Relaxed structures: Cc Cu2SiS3(010) on F-43m AlSb(110)

2 cells of Cu2SiS3(010) on 3 of AlSb(110), with [101] along [1-1-2]; the film is strained by +5.0% and +2.7% in the plane and −2.9% along its normal. The learned potential PET-MAD placed the film on the substrate, for up to three pairs of terminations. DFT then relaxed up to 6 Å on each side of the interface, with the rest of the substrate held and the rest of the film rigid, and the same atoms of each slab alone.

The strained slab of Cc Cu2SiS3(010) alone (32 Cu, 48 S and 16 Si atoms), relaxed in r2SCAN+rVV10:
96
Lattice="4.3594 6.1652 0 -8.7189 6.1652 0 0 0 33.6" pbc="T T F"
S -3.206 2.359 6.784
S -5.387 8.523 6.784
S -1.145 5.215 6.864
S -3.325 11.379 6.865
Si -2.886 4.277 7.534
Cu -7.195 7.347 7.47
Cu -0.655 7.348 7.47
Si -5.066 10.441 7.534
S -4.36 5.352 8.57
S 2.179 5.351 8.57
Cu 0.03 4.486 8.703
Cu -4.353 7.673 8.654
Cu 2.186 7.671 8.655
Cu -2.149 10.652 8.703
S 0.042 2.183 8.851
S -2.137 8.349 8.851
Cu -3.311 4.495 10.403
Cu -5.491 10.66 10.403
Si -7.553 7.743 10.527
Si -1.014 7.743 10.527
S -7.608 5.445 10.595
S -1.069 5.445 10.595
S -5.524 8.354 10.555
S 1.015 8.354 10.555
S 0.008 2.352 12.262
Si -6.454 4.643 12.333
Si 0.085 4.643 12.333
S -4.429 5.256 12.332
S 2.111 5.256 12.332
S -2.172 8.517 12.262
Cu -4.36 7.568 12.354
Cu 2.179 7.568 12.354
S -1.051 5.258 14.004
S -3.231 11.424 14.004
Cu -7.607 7.565 14.08
Cu -1.068 7.565 14.08
Cu -3.254 4.483 14.151
S -5.409 8.342 14.23
S 1.13 8.342 14.23
Cu -5.433 10.648 14.151
Si -2.091 1.561 15.9
S -0.066 2.172 15.902
Cu -0.001 4.484 15.878
Si -4.271 7.726 15.9
S -2.246 8.337 15.902
Cu -2.181 10.649 15.878
S -4.353 5.433 15.972
S 2.186 5.433 15.972
S -3.261 2.352 17.633
S -5.441 8.517 17.633
Si -3.184 4.643 17.704
S -1.159 5.256 17.703
Cu -7.63 7.568 17.725
Cu -1.091 7.568 17.725
Si -5.364 10.808 17.704
S -3.339 11.421 17.703
S -4.321 5.258 19.375
S 2.218 5.258 19.375
Cu 0.016 4.483 19.522
Cu -4.337 7.565 19.451
Cu 2.202 7.565 19.451
Cu -2.164 10.648 19.522
S 0.041 2.177 19.601
S -2.139 8.342 19.601
Cu -3.271 4.484 21.248
Cu -5.45 10.649 21.248
S -7.622 5.433 21.343
S -1.083 5.433 21.343
Si -7.54 7.726 21.27
Si -1.001 7.726 21.27
S -5.515 8.337 21.273
S 1.024 8.337 21.273
S 0.02 2.362 23.01
S -4.44 5.271 23.044
S 2.099 5.271 23.044
S -2.16 8.528 23.01
Si -6.47 4.66 23.094
Si 0.07 4.66 23.094
Cu -4.354 7.583 23.182
Cu 2.185 7.583 23.182
S -1.061 5.273 24.757
S -3.24 11.438 24.757
Cu -3.295 4.575 24.937
Cu -7.613 7.595 24.873
Cu -1.074 7.595 24.873
Cu -5.475 10.741 24.937
S -5.439 8.42 25.02
S 1.1 8.42 25.02
Cu 0.447 4.259 26.098
Si -3.991 7.376 26.106
Si 2.548 7.376 26.106
Cu -1.733 10.424 26.098
S -0.065 2.132 26.742
S -2.245 8.297 26.742
S -4.307 5.457 26.818
S 2.233 5.457 26.818
